Relaxed structures from a DFT study of Mo(CH2CHCH2)Cp(CO)2 adsorbed on Mo(110) precovered with 4.6 O per nm²

They can include metastable forms and reference structures, such as a clean host or a free molecule. Learned potentials proposed many of the starting structures, and made any amorphous part.

A slab (Mo100O8), relaxed in rev-vdW-DF2 with the first 50 atoms held:
108
Lattice="13.6343 0 0 -4.5448 12.8545 0 0 0 22.5" pbc="T T F"
Mo 0 0 6
Mo 2.727 0 6
Mo 5.454 0 6
Mo 8.181 0 6
Mo 10.907 0 6
Mo -0.909 2.571 6
Mo 1.818 2.571 6
Mo 4.545 2.571 6
Mo 7.272 2.571 6
Mo 9.998 2.571 6
Mo -1.818 5.142 6
Mo 0.909 5.142 6
Mo 3.636 5.142 6
Mo 6.363 5.142 6
Mo 9.089 5.142 6
Mo -2.727 7.713 6
Mo 0 7.713 6
Mo 2.727 7.713 6
Mo 5.454 7.713 6
Mo 8.181 7.713 6
Mo -3.636 10.284 6
Mo -0.909 10.284 6
Mo 1.818 10.284 6
Mo 4.545 10.284 6
Mo 7.272 10.284 6
Mo 0.909 1.286 8.226
Mo 3.636 1.286 8.226
Mo 6.363 1.286 8.226
Mo 9.089 1.286 8.226
Mo 11.816 1.286 8.226
Mo 0 3.856 8.226
Mo 2.727 3.856 8.226
Mo 5.454 3.856 8.226
Mo 8.181 3.856 8.226
Mo 10.907 3.856 8.226
Mo -0.909 6.427 8.226
Mo 1.818 6.427 8.226
Mo 4.545 6.427 8.226
Mo 7.272 6.427 8.226
Mo 9.999 6.427 8.226
Mo -1.818 8.998 8.226
Mo 0.909 8.998 8.226
Mo 3.636 8.998 8.226
Mo 6.363 8.998 8.226
Mo 9.089 8.998 8.226
Mo -2.727 11.569 8.226
Mo 0 11.569 8.226
Mo 2.727 11.569 8.226
Mo 5.454 11.569 8.226
Mo 8.181 11.569 8.226
Mo 5.451 0.001 10.44
Mo 12.718 2.572 10.419
Mo 3.632 5.142 10.442
Mo 2.747 7.71 10.438
Mo 10.888 7.716 10.447
Mo -3.629 10.266 10.422
Mo 1.794 10.291 10.443
Mo 10.894 0.01 10.482
Mo 1.804 2.568 10.478
Mo 4.566 2.558 10.458
Mo 7.288 2.573 10.479
Mo 10.011 2.59 10.455
Mo -1.806 5.145 10.456
Mo 0.911 5.147 10.464
Mo 6.35 5.133 10.463
Mo 9.093 5.147 10.452
Mo 0.001 7.714 10.474
Mo 5.463 7.714 10.486
Mo 8.17 7.708 10.48
Mo -0.932 10.28 10.476
Mo 4.546 10.282 10.458
Mo 7.293 10.286 10.456
Mo -4.542 12.85 10.475
Mo -1.808 12.847 10.482
Mo 3.624 12.847 10.48
Mo 2.817 3.84 12.544
Mo 9.085 1.292 12.631
Mo 0.844 1.381 12.617
Mo 10.877 3.816 12.573
Mo 5.402 3.931 12.614
Mo -0.97 6.444 12.601
Mo 7.351 6.398 12.64
Mo 10.062 6.382 12.604
Mo -1.803 9.047 12.646
Mo 0.985 8.957 12.593
Mo 3.571 9.03 12.586
Mo 8.244 11.478 12.601
Mo 3.641 1.224 12.672
Mo 6.227 1.314 12.679
Mo 11.829 1.277 12.665
Mo -0.023 3.839 12.663
Mo 8.163 3.817 12.664
Mo 1.799 6.411 12.654
Mo 4.544 6.436 12.663
Mo 6.284 9.042 12.675
Mo 9.131 8.99 12.663
Mo 0.108 11.55 12.664
Mo 5.52 11.531 12.689
Mo -2.818 11.611 12.674
Mo 2.744 11.626 12.653
O 2.187 0.357 13.822
O 6.737 2.914 13.829
O 0.41 5.471 13.808
O 8.698 7.343 13.821
O 4.924 8.076 13.828
O -0.363 9.944 13.806
O 6.961 12.49 13.819
O 4.131 12.571 13.823

A slab (Mo100O8), relaxed in rev-vdW-DF2 with the first 50 atoms held:
108
Lattice="13.6343 0 0 -4.5448 12.8545 0 0 0 22.5" pbc="T T F"
Mo 0 0 6
Mo 2.727 0 6
Mo 5.454 0 6
Mo 8.181 0 6
Mo 10.907 0 6
Mo -0.909 2.571 6
Mo 1.818 2.571 6
Mo 4.545 2.571 6
Mo 7.272 2.571 6
Mo 9.998 2.571 6
Mo -1.818 5.142 6
Mo 0.909 5.142 6
Mo 3.636 5.142 6
Mo 6.363 5.142 6
Mo 9.089 5.142 6
Mo -2.727 7.713 6
Mo 0 7.713 6
Mo 2.727 7.713 6
Mo 5.454 7.713 6
Mo 8.181 7.713 6
Mo -3.636 10.284 6
Mo -0.909 10.284 6
Mo 1.818 10.284 6
Mo 4.545 10.284 6
Mo 7.272 10.284 6
Mo 0.909 1.286 8.226
Mo 3.636 1.286 8.226
Mo 6.363 1.286 8.226
Mo 9.089 1.286 8.226
Mo 11.816 1.286 8.226
Mo 0 3.856 8.226
Mo 2.727 3.856 8.226
Mo 5.454 3.856 8.226
Mo 8.181 3.856 8.226
Mo 10.907 3.856 8.226
Mo -0.909 6.427 8.226
Mo 1.818 6.427 8.226
Mo 4.545 6.427 8.226
Mo 7.272 6.427 8.226
Mo 9.999 6.427 8.226
Mo -1.818 8.998 8.226
Mo 0.909 8.998 8.226
Mo 3.636 8.998 8.226
Mo 6.363 8.998 8.226
Mo 9.089 8.998 8.226
Mo -2.727 11.569 8.226
Mo 0 11.569 8.226
Mo 2.727 11.569 8.226
Mo 5.454 11.569 8.226
Mo 8.181 11.569 8.226
Mo 5.457 0.004 10.44
Mo 4.568 2.564 10.449
Mo 10.008 2.583 10.443
Mo 12.693 2.579 10.433
Mo 3.613 5.149 10.439
Mo 9.11 5.136 10.448
Mo 2.724 7.716 10.444
Mo 10.906 7.703 10.449
Mo 10.003 10.254 10.432
Mo 8.169 0 10.487
Mo 10.888 0.013 10.488
Mo 1.798 2.575 10.469
Mo 7.295 2.577 10.479
Mo -1.805 5.147 10.479
Mo 6.361 5.145 10.473
Mo 0.899 5.15 10.485
Mo 0.012 7.726 10.463
Mo 5.446 7.719 10.468
Mo 8.167 7.715 10.454
Mo -0.926 10.281 10.477
Mo 1.795 10.298 10.451
Mo 4.538 10.291 10.463
Mo 7.264 10.294 10.45
Mo 9.086 12.848 10.472
Mo -1.807 12.85 10.478
Mo 3.542 9.055 12.542
Mo 9.096 1.312 12.636
Mo 0.844 1.356 12.589
Mo 2.794 3.863 12.588
Mo 5.371 3.91 12.595
Mo 7.332 6.41 12.6
Mo -0.99 6.45 12.634
Mo 9.932 6.463 12.598
Mo 0.944 8.936 12.618
Mo 9.138 9.011 12.573
Mo 8.237 11.51 12.592
Mo 3.631 1.236 12.653
Mo 6.23 1.312 12.68
Mo 11.795 1.31 12.667
Mo 0.047 3.785 12.687
Mo 8.152 3.826 12.656
Mo 10.89 3.84 12.662
Mo 1.796 6.426 12.663
Mo 4.557 6.454 12.652
Mo 6.335 9.002 12.655
Mo -1.82 9.051 12.654
Mo 0.113 11.549 12.661
Mo 5.507 11.517 12.704
Mo -2.808 11.624 12.676
Mo 2.728 11.627 12.676
O 2.186 0.378 13.822
O 6.711 2.928 13.818
O 1.423 4.774 13.824
O 11.29 5.499 13.812
O 5.96 7.365 13.81
O -0.4 9.964 13.819
O 6.957 12.488 13.814
O 4.114 12.592 13.821

A slab (Mo100O8), relaxed in rev-vdW-DF2 with the first 50 atoms held:
108
Lattice="13.6343 0 0 -4.5448 12.8545 0 0 0 22.5" pbc="T T F"
Mo 0 0 6
Mo 2.727 0 6
Mo 5.454 0 6
Mo 8.181 0 6
Mo 10.907 0 6
Mo -0.909 2.571 6
Mo 1.818 2.571 6
Mo 4.545 2.571 6
Mo 7.272 2.571 6
Mo 9.998 2.571 6
Mo -1.818 5.142 6
Mo 0.909 5.142 6
Mo 3.636 5.142 6
Mo 6.363 5.142 6
Mo 9.089 5.142 6
Mo -2.727 7.713 6
Mo 0 7.713 6
Mo 2.727 7.713 6
Mo 5.454 7.713 6
Mo 8.181 7.713 6
Mo -3.636 10.284 6
Mo -0.909 10.284 6
Mo 1.818 10.284 6
Mo 4.545 10.284 6
Mo 7.272 10.284 6
Mo 0.909 1.286 8.226
Mo 3.636 1.286 8.226
Mo 6.363 1.286 8.226
Mo 9.089 1.286 8.226
Mo 11.816 1.286 8.226
Mo 0 3.856 8.226
Mo 2.727 3.856 8.226
Mo 5.454 3.856 8.226
Mo 8.181 3.856 8.226
Mo 10.907 3.856 8.226
Mo -0.909 6.427 8.226
Mo 1.818 6.427 8.226
Mo 4.545 6.427 8.226
Mo 7.272 6.427 8.226
Mo 9.999 6.427 8.226
Mo -1.818 8.998 8.226
Mo 0.909 8.998 8.226
Mo 3.636 8.998 8.226
Mo 6.363 8.998 8.226
Mo 9.089 8.998 8.226
Mo -2.727 11.569 8.226
Mo 0 11.569 8.226
Mo 2.727 11.569 8.226
Mo 5.454 11.569 8.226
Mo 8.181 11.569 8.226
Mo 1.805 2.578 10.409
Mo 7.293 2.562 10.428
Mo 9.976 2.58 10.434
Mo -2.702 7.727 10.449
Mo -0.902 10.28 10.427
Mo 4.532 10.296 10.444
Mo 7.274 10.274 10.447
Mo 2.72 0.005 10.476
Mo 8.163 0.002 10.477
Mo 4.553 2.568 10.471
Mo 12.716 2.573 10.48
Mo 0.908 5.124 10.464
Mo 3.632 5.149 10.477
Mo 6.362 5.141 10.46
Mo 9.091 5.133 10.477
Mo -1.822 5.155 10.488
Mo 0.006 7.709 10.456
Mo 2.732 7.71 10.483
Mo 5.455 7.732 10.453
Mo 8.197 7.703 10.482
Mo -3.624 10.283 10.457
Mo 1.798 10.277 10.461
Mo 0.91 12.845 10.484
Mo 6.358 12.846 10.473
Mo 9.089 12.846 10.466
Mo 3.548 1.33 12.589
Mo 11.734 1.349 12.552
Mo 0.112 3.824 12.622
Mo 5.527 3.826 12.579
Mo 10.007 6.421 12.638
Mo 1.759 6.477 12.644
Mo -1.815 8.979 12.584
Mo 3.62 8.975 12.646
Mo 6.288 9.043 12.606
Mo 9.099 8.953 12.634
Mo 0.838 9.069 12.614
Mo -2.706 11.49 12.598
Mo 2.788 11.547 12.639
Mo 5.525 11.541 12.613
Mo 0.947 1.295 12.679
Mo 9.061 1.308 12.667
Mo 6.306 1.37 12.687
Mo 8.197 3.843 12.662
Mo 10.966 3.758 12.704
Mo 2.727 3.857 12.668
Mo -0.934 6.402 12.663
Mo 4.622 6.379 12.679
Mo 7.222 6.469 12.688
Mo 0.007 11.586 12.666
Mo 8.17 11.592 12.651
O 4.932 0.398 13.817
O -1.302 4.754 13.829
O 4.141 4.787 13.823
O 8.68 5.476 13.819
O 2.185 8.067 13.816
O 7.647 8.15 13.817
O -4.055 12.509 13.803
O 4.135 12.497 13.813

A slab (Mo100O8), relaxed in rev-vdW-DF2 with the first 50 atoms held:
108
Lattice="13.6343 0 0 -4.5448 12.8545 0 0 0 22.5" pbc="T T F"
Mo 0 0 6
Mo 2.727 0 6
Mo 5.454 0 6
Mo 8.181 0 6
Mo 10.907 0 6
Mo -0.909 2.571 6
Mo 1.818 2.571 6
Mo 4.545 2.571 6
Mo 7.272 2.571 6
Mo 9.998 2.571 6
Mo -1.818 5.142 6
Mo 0.909 5.142 6
Mo 3.636 5.142 6
Mo 6.363 5.142 6
Mo 9.089 5.142 6
Mo -2.727 7.713 6
Mo 0 7.713 6
Mo 2.727 7.713 6
Mo 5.454 7.713 6
Mo 8.181 7.713 6
Mo -3.636 10.284 6
Mo -0.909 10.284 6
Mo 1.818 10.284 6
Mo 4.545 10.284 6
Mo 7.272 10.284 6
Mo 0.909 1.286 8.226
Mo 3.636 1.286 8.226
Mo 6.363 1.286 8.226
Mo 9.089 1.286 8.226
Mo 11.816 1.286 8.226
Mo 0 3.856 8.226
Mo 2.727 3.856 8.226
Mo 5.454 3.856 8.226
Mo 8.181 3.856 8.226
Mo 10.907 3.856 8.226
Mo -0.909 6.427 8.226
Mo 1.818 6.427 8.226
Mo 4.545 6.427 8.226
Mo 7.272 6.427 8.226
Mo 9.999 6.427 8.226
Mo -1.818 8.998 8.226
Mo 0.909 8.998 8.226
Mo 3.636 8.998 8.226
Mo 6.363 8.998 8.226
Mo 9.089 8.998 8.226
Mo -2.727 11.569 8.226
Mo 0 11.569 8.226
Mo 2.727 11.569 8.226
Mo 5.454 11.569 8.226
Mo 8.181 11.569 8.226
Mo 5.464 0.014 10.445
Mo 4.563 2.57 10.445
Mo 10.018 2.575 10.445
Mo 12.699 2.577 10.431
Mo 3.612 5.147 10.435
Mo 9.112 5.131 10.447
Mo 2.724 7.71 10.446
Mo 10.907 7.703 10.445
Mo 1.809 10.283 10.448
Mo 10.003 10.255 10.436
Mo 2.745 0 10.483
Mo 10.898 0.007 10.481
Mo 1.801 2.575 10.469
Mo 7.302 2.567 10.485
Mo -1.803 5.144 10.478
Mo 6.365 5.138 10.472
Mo 0.898 5.15 10.486
Mo 0.012 7.724 10.462
Mo 5.443 7.714 10.464
Mo 8.167 7.713 10.454
Mo -0.917 10.287 10.473
Mo 4.532 10.282 10.456
Mo 7.257 10.3 10.458
Mo -4.54 12.846 10.475
Mo 3.633 12.845 10.487
Mo 9.119 1.303 12.632
Mo 0.854 1.351 12.589
Mo 2.795 3.858 12.589
Mo 5.377 3.893 12.59
Mo 7.338 6.404 12.601
Mo -0.99 6.453 12.636
Mo 4.561 6.454 12.639
Mo 9.934 6.457 12.597
Mo 0.944 8.94 12.616
Mo 9.142 9.014 12.572
Mo 3.549 9.069 12.567
Mo 0.091 11.54 12.633
Mo 8.255 11.513 12.601
Mo 3.625 1.248 12.661
Mo 6.283 1.292 12.697
Mo 11.802 1.301 12.67
Mo 0.051 3.78 12.687
Mo 8.158 3.825 12.654
Mo 10.908 3.83 12.658
Mo 1.806 6.431 12.664
Mo -1.822 9.03 12.654
Mo 6.328 9.009 12.652
Mo 5.536 11.474 12.697
Mo -2.811 11.62 12.694
Mo 2.751 11.599 12.669
O 2.191 0.372 13.837
O 7.786 0.355 13.817
O 6.708 2.978 13.812
O 1.417 4.779 13.821
O 11.289 5.495 13.81
O 5.966 7.364 13.799
O -0.415 9.969 13.808
O 6.905 12.478 13.822

A slab (C10H10Mo101O10), relaxed in rev-vdW-DF2 with the first 50 atoms held:
131
Lattice="13.6343 0 0 -4.5448 12.8545 0 0 0 25" pbc="T T F"
Mo 0 0 6
Mo 2.727 0 6
Mo 5.454 0 6
Mo 8.181 0 6
Mo 10.907 0 6
Mo -0.909 2.571 6
Mo 1.818 2.571 6
Mo 4.545 2.571 6
Mo 7.272 2.571 6
Mo 9.998 2.571 6
Mo -1.818 5.142 6
Mo 0.909 5.142 6
Mo 3.636 5.142 6
Mo 6.363 5.142 6
Mo 9.089 5.142 6
Mo -2.727 7.713 6
Mo 0 7.713 6
Mo 2.727 7.713 6
Mo 5.454 7.713 6
Mo 8.181 7.713 6
Mo -3.636 10.284 6
Mo -0.909 10.284 6
Mo 1.818 10.284 6
Mo 4.545 10.284 6
Mo 7.272 10.284 6
Mo 0.909 1.286 8.226
Mo 3.636 1.286 8.226
Mo 6.363 1.286 8.226
Mo 9.089 1.286 8.226
Mo 11.816 1.286 8.226
Mo 0 3.856 8.226
Mo 2.727 3.856 8.226
Mo 5.454 3.856 8.226
Mo 8.181 3.856 8.226
Mo 10.907 3.856 8.226
Mo -0.909 6.427 8.226
Mo 1.818 6.427 8.226
Mo 4.545 6.427 8.226
Mo 7.272 6.427 8.226
Mo 9.999 6.427 8.226
Mo -1.818 8.998 8.226
Mo 0.909 8.998 8.226
Mo 3.636 8.998 8.226
Mo 6.363 8.998 8.226
Mo 9.089 8.998 8.226
Mo -2.727 11.569 8.226
Mo 0 11.569 8.226
Mo 2.727 11.569 8.226
Mo 5.454 11.569 8.226
Mo 8.181 11.569 8.226
Mo 1.774 2.595 10.448
Mo 7.232 2.571 10.439
Mo 9.944 2.553 10.435
Mo -2.713 7.75 10.409
Mo 0.036 7.726 10.425
Mo 5.475 7.722 10.442
Mo 8.162 7.721 10.448
Mo -0.917 10.304 10.434
Mo 3.607 12.851 10.448
Mo 0.005 0.014 10.494
Mo 2.717 0.017 10.472
Mo 5.43 0.004 10.48
Mo 4.502 2.57 10.458
Mo 12.696 2.587 10.492
Mo 0.899 5.145 10.456
Mo 3.615 5.135 10.469
Mo 6.327 5.105 10.463
Mo 9.072 5.139 10.461
Mo -1.802 5.154 10.458
Mo 2.76 7.707 10.478
Mo -3.637 10.311 10.468
Mo 1.839 10.277 10.455
Mo 4.596 10.258 10.451
Mo 7.295 10.273 10.512
Mo 6.368 12.836 10.45
Mo 3.471 1.312 12.629
Mo 6.312 1.289 12.649
Mo 9.12 1.287 12.568
Mo 10.751 3.881 12.591
Mo -0.942 6.439 12.619
Mo 7.249 6.409 12.566
Mo 1.756 6.479 12.634
Mo 10.034 6.518 12.578
Mo -1.73 8.983 12.574
Mo 0.883 9.036 12.58
Mo 2.819 11.523 12.579
Mo 5.413 11.621 12.588
Mo 0.833 1.334 12.685
Mo 11.702 1.414 12.653
Mo 5.399 3.837 12.672
Mo 2.643 3.878 12.668
Mo 4.655 6.474 12.652
Mo 3.698 8.974 12.666
Mo 9.197 9.007 12.689
Mo -2.701 11.56 12.718
Mo 0.083 11.562 12.669
Mo 8.034 3.817 12.818
Mo 0.01 3.924 12.798
Mo 6.408 9.036 12.819
Mo 8.148 11.659 12.772
O 3.971 4.942 13.791
O 2.233 8.075 13.806
O -1.233 12.543 13.835
O 1.539 12.467 13.811
O -0.544 2.28 13.885
O -2.96 9.852 13.886
O 6.716 10.762 13.883
O -4.072 12.553 13.875
C 11.218 5.286 14.072
C 8.47 7.242 14.057
C 8.063 2.122 14.43
O -1.088 5.268 14.4
O 8.046 8.483 14.426
C 6.531 3.998 14.718
H 7.168 1.546 14.774
H 8.965 1.6 14.833
H 5.782 3.216 14.99
C 7.92 3.539 14.971
Mo 9.351 5.554 14.95
H 6.267 4.968 15.153
H 8.327 3.612 15.989
H 10.354 8.188 16.045
C 10.032 7.227 16.445
H -1.713 6.026 16.494
C 10.851 6.089 16.672
H 7.831 7.546 16.742
C 8.69 6.883 16.812
C 10.024 5.032 17.153
C 8.689 5.545 17.261
H 10.362 4.036 17.427
H 7.813 4.998 17.602

A slab (C10H10Mo101O10), relaxed in rev-vdW-DF2 with the first 50 atoms held:
131
Lattice="13.6343 0 0 -4.5448 12.8545 0 0 0 25" pbc="T T F"
Mo 0 0 6
Mo 2.727 0 6
Mo 5.454 0 6
Mo 8.181 0 6
Mo 10.907 0 6
Mo -0.909 2.571 6
Mo 1.818 2.571 6
Mo 4.545 2.571 6
Mo 7.272 2.571 6
Mo 9.998 2.571 6
Mo -1.818 5.142 6
Mo 0.909 5.142 6
Mo 3.636 5.142 6
Mo 6.363 5.142 6
Mo 9.089 5.142 6
Mo -2.727 7.713 6
Mo 0 7.713 6
Mo 2.727 7.713 6
Mo 5.454 7.713 6
Mo 8.181 7.713 6
Mo -3.636 10.284 6
Mo -0.909 10.284 6
Mo 1.818 10.284 6
Mo 4.545 10.284 6
Mo 7.272 10.284 6
Mo 0.909 1.286 8.226
Mo 3.636 1.286 8.226
Mo 6.363 1.286 8.226
Mo 9.089 1.286 8.226
Mo 11.816 1.286 8.226
Mo 0 3.856 8.226
Mo 2.727 3.856 8.226
Mo 5.454 3.856 8.226
Mo 8.181 3.856 8.226
Mo 10.907 3.856 8.226
Mo -0.909 6.427 8.226
Mo 1.818 6.427 8.226
Mo 4.545 6.427 8.226
Mo 7.272 6.427 8.226
Mo 9.999 6.427 8.226
Mo -1.818 8.998 8.226
Mo 0.909 8.998 8.226
Mo 3.636 8.998 8.226
Mo 6.363 8.998 8.226
Mo 9.089 8.998 8.226
Mo -2.727 11.569 8.226
Mo 0 11.569 8.226
Mo 2.727 11.569 8.226
Mo 5.454 11.569 8.226
Mo 8.181 11.569 8.226
Mo 1.773 2.595 10.432
Mo 7.254 2.558 10.432
Mo 9.957 2.55 10.438
Mo -2.702 7.744 10.409
Mo 0.044 7.713 10.431
Mo 8.178 7.729 10.443
Mo -0.898 10.289 10.42
Mo 3.614 12.85 10.443
Mo 0.013 0.023 10.488
Mo 2.725 0.022 10.457
Mo 4.513 2.559 10.474
Mo 12.705 2.583 10.495
Mo -1.796 5.148 10.461
Mo 0.907 5.134 10.455
Mo 3.624 5.124 10.466
Mo 6.333 5.095 10.451
Mo 9.086 5.129 10.454
Mo 2.763 7.7 10.494
Mo 5.476 7.715 10.483
Mo -3.628 10.32 10.481
Mo 1.819 10.288 10.462
Mo 4.59 10.263 10.465
Mo 7.294 10.278 10.499
Mo 6.38 12.838 10.452
Mo 0.893 12.852 10.46
Mo 2.809 11.524 12.544
Mo 3.553 1.32 12.572
Mo 9.106 1.26 12.572
Mo 11.737 1.413 12.646
Mo 10.777 3.859 12.598
Mo -0.93 6.425 12.623
Mo 7.319 6.354 12.551
Mo 1.788 6.492 12.632
Mo 10.064 6.496 12.583
Mo -1.719 8.964 12.579
Mo 0.879 9.074 12.601
Mo 0.023 11.598 12.648
Mo 5.402 11.605 12.595
Mo 0.922 1.263 12.695
Mo 6.347 1.279 12.655
Mo 2.676 3.887 12.655
Mo 5.441 3.876 12.652
Mo 3.638 9.023 12.7
Mo 9.182 8.961 12.695
Mo -2.707 11.501 12.654
Mo 8.086 3.771 12.827
Mo 0.057 3.887 12.793
Mo 4.739 6.494 12.751
Mo 8.116 11.62 12.761
Mo 6.449 9.009 12.862
O 4.901 0.376 13.816
O 3.994 4.918 13.804
O 2.149 8.078 13.823
O -4.055 12.463 13.844
O -0.477 2.221 13.87
O -2.973 9.848 13.868
O 6.69 10.769 13.906
O 4.942 8.108 13.956
C 11.247 5.272 14.075
C 8.477 7.208 14.073
C 8.06 2.066 14.443
O -1.058 5.229 14.396
O 8.075 8.447 14.46
C 6.537 3.961 14.716
H 7.149 1.489 14.764
H 8.941 1.537 14.875
H 5.776 3.19 14.982
C 7.919 3.486 14.975
Mo 9.379 5.521 14.952
H 6.286 4.931 15.161
H 8.332 3.572 15.988
H 10.234 8.199 16.056
H -1.69 6.136 16.44
C 9.983 7.215 16.449
C 10.877 6.129 16.642
C 8.674 6.785 16.846
H 7.772 7.391 16.804
C 10.129 5.016 17.133
C 8.772 5.447 17.285
H 10.536 4.04 17.388
H 7.941 4.844 17.646

A slab (C10H10Mo101O10), relaxed in rev-vdW-DF2 with the first 50 atoms held:
131
Lattice="13.6343 0 0 -4.5448 12.8545 0 0 0 25" pbc="T T F"
Mo 0 0 6
Mo 2.727 0 6
Mo 5.454 0 6
Mo 8.181 0 6
Mo 10.907 0 6
Mo -0.909 2.571 6
Mo 1.818 2.571 6
Mo 4.545 2.571 6
Mo 7.272 2.571 6
Mo 9.998 2.571 6
Mo -1.818 5.142 6
Mo 0.909 5.142 6
Mo 3.636 5.142 6
Mo 6.363 5.142 6
Mo 9.089 5.142 6
Mo -2.727 7.713 6
Mo 0 7.713 6
Mo 2.727 7.713 6
Mo 5.454 7.713 6
Mo 8.181 7.713 6
Mo -3.636 10.284 6
Mo -0.909 10.284 6
Mo 1.818 10.284 6
Mo 4.545 10.284 6
Mo 7.272 10.284 6
Mo 0.909 1.286 8.226
Mo 3.636 1.286 8.226
Mo 6.363 1.286 8.226
Mo 9.089 1.286 8.226
Mo 11.816 1.286 8.226
Mo 0 3.856 8.226
Mo 2.727 3.856 8.226
Mo 5.454 3.856 8.226
Mo 8.181 3.856 8.226
Mo 10.907 3.856 8.226
Mo -0.909 6.427 8.226
Mo 1.818 6.427 8.226
Mo 4.545 6.427 8.226
Mo 7.272 6.427 8.226
Mo 9.999 6.427 8.226
Mo -1.818 8.998 8.226
Mo 0.909 8.998 8.226
Mo 3.636 8.998 8.226
Mo 6.363 8.998 8.226
Mo 9.089 8.998 8.226
Mo -2.727 11.569 8.226
Mo 0 11.569 8.226
Mo 2.727 11.569 8.226
Mo 5.454 11.569 8.226
Mo 8.181 11.569 8.226
Mo 1.791 2.585 10.431
Mo 7.241 2.566 10.436
Mo 9.943 2.558 10.425
Mo -1.81 5.151 10.441
Mo -2.711 7.746 10.41
Mo 0.038 7.72 10.425
Mo 8.174 7.718 10.449
Mo -0.933 10.318 10.441
Mo 1.828 10.282 10.444
Mo 3.614 12.847 10.445
Mo 0.018 0.007 10.477
Mo 2.709 0.026 10.481
Mo 5.43 0.006 10.482
Mo 4.507 2.568 10.468
Mo 12.702 2.583 10.479
Mo 0.907 5.125 10.476
Mo 3.63 5.123 10.471
Mo 6.335 5.098 10.464
Mo 9.082 5.133 10.455
Mo 2.765 7.694 10.489
Mo 5.479 7.708 10.486
Mo -3.633 10.306 10.456
Mo 4.601 10.255 10.459
Mo 7.302 10.263 10.494
Mo 6.391 12.835 10.457
Mo 3.437 1.306 12.636
Mo 6.322 1.279 12.641
Mo 9.123 1.26 12.567
Mo 11.712 1.354 12.604
Mo 10.826 3.819 12.594
Mo -0.932 6.445 12.626
Mo 7.329 6.358 12.567
Mo 1.826 6.511 12.624
Mo 10.085 6.474 12.581
Mo -1.724 8.969 12.561
Mo 0.864 9.039 12.577
Mo 2.809 11.519 12.579
Mo 5.411 11.596 12.593
Mo 0.802 1.374 12.665
Mo 5.43 3.832 12.664
Mo 0.049 3.941 12.69
Mo 2.691 3.876 12.68
Mo 3.639 9.019 12.681
Mo 9.18 8.996 12.691
Mo -2.729 11.529 12.74
Mo 0.076 11.566 12.677
Mo 8.174 11.583 12.706
Mo 8.089 3.786 12.816
Mo 4.758 6.496 12.771
Mo 6.475 9.016 12.862
O 13.054 0.435 13.835
O 4.002 4.916 13.817
O 2.147 8.104 13.823
O -1.289 12.508 13.836
O 1.517 12.466 13.81
O 4.942 8.121 13.947
O -2.952 9.859 13.889
O 6.694 10.783 13.902
C 11.304 5.228 14.06
C 8.527 7.2 14.078
C 8.096 2.085 14.439
O -0.995 5.266 14.384
O 8.112 8.435 14.466
C 6.582 3.977 14.71
H 7.193 1.519 14.779
H 8.992 1.556 14.844
Mo 9.425 5.51 14.949
H 5.823 3.2 14.973
C 7.964 3.504 14.969
H 6.324 4.947 15.152
H 8.375 3.589 15.983
H 10.41 8.147 16.047
C 10.104 7.181 16.444
H -1.628 6 16.462
C 10.938 6.05 16.653
C 8.77 6.822 16.829
H 7.903 7.475 16.774
C 10.126 4.982 17.14
C 8.79 5.482 17.272
H 10.478 3.987 17.404
H 7.924 4.926 17.624
